Relaxed crystal structures

Bi2InO6 (P321), relaxed in r2SCAN:
{"group": "P321", "cell": {"a": 9.392, "c": 4.856}, "sites": [["Bi", "3e", 0.362, 0, 0], ["Bi", "3f", 0.6967, 0, 0.5], ["In", "1a", 0, 0, 0], ["In", "2d", "1/3", "2/3", 0.4969], ["O", "6g", 0.0994, 0.2225, 0.2365], ["O", "6g", 0.1095, 0.5791, 0.265], ["O", "6g", 0.2181, 0.4402, 0.7293]]}

BiCu2O4 (I41/a), relaxed in r2SCAN:
{"group": "I4_1/a", "origin": 2, "cell": {"a": 5.781, "c": 9.705}, "sites": [["Bi", "4a", 0, 0.25, 0.125], ["Cu", "8d", 0, 0, 0.5], ["O", "16f", 0.1435, 0.0293, 0.3254]]}

Bi2Ir2O7 (Fd-3m), relaxed in r2SCAN:
{"group": "Fd-3m", "origin": 2, "cell": {"a": 10.333}, "sites": [["Bi", "16c", 0, 0, 0], ["Ir", "16d", 0.5, 0.5, 0.5], ["O", "8a", 0.125, 0.125, 0.125], ["O", "48f", 0.4191, 0.125, 0.125]]}
